Relaxed point defects in NaPdPb2In2 (Cmcm)

Each is one defect in a periodic cell, named by the atoms that it adds and removes. Nearby atoms may have rearranged, and its site needn't be the most stable one. Unless it was free, the lattice is the bulk crystal's, which may come from another functional.

One interstitial H atom (HIn12Na6Pb12Pd6), relaxed in r2SCAN with the lattice free:
37
Lattice="0 0 7.6845 7.0149 -8.5685 0 0 17.137 0.0001" pbc="T T T"
In 4.591 3.202 0.345
In 2.307 11.77 0.345
In 6.956 -5.342 0.36
Pd 4.617 -4.74 1.893
Na 2.386 -2.281 1.895
Na 6.956 -2.263 1.894
Pb 2.251 1.077 1.893
Pb 6.956 1.148 1.893
Pd 2.281 3.829 1.893
Pd 6.956 3.928 1.894
H 6.956 5.583 1.899
Na 4.512 6.287 1.895
Pb 4.647 9.646 1.893
In 6.956 -5.343 3.427
In 4.59 3.201 3.441
In 2.307 11.769 3.441
Pb 4.633 -0.01 3.81
Pb 2.265 8.558 3.81
Pb 6.956 8.556 3.894
In 4.633 -3.289 4.202
In 2.265 5.279 4.202
In 6.956 5.287 4.249
Pd 6.956 -3.894 5.736
Pb 2.313 -1.152 5.735
Pb 6.956 -1.145 5.735
Na 2.261 2.224 5.736
Na 6.956 2.222 5.736
Pd 4.621 4.669 5.735
Pb 4.585 7.416 5.735
Na 4.637 10.793 5.736
Pd 2.277 13.237 5.735
In 6.956 5.289 7.224
In 4.633 -3.288 7.269
In 2.265 5.28 7.269
Pb 6.956 8.556 7.577
Pb 4.633 -0.01 7.661
Pb 2.265 8.559 7.661
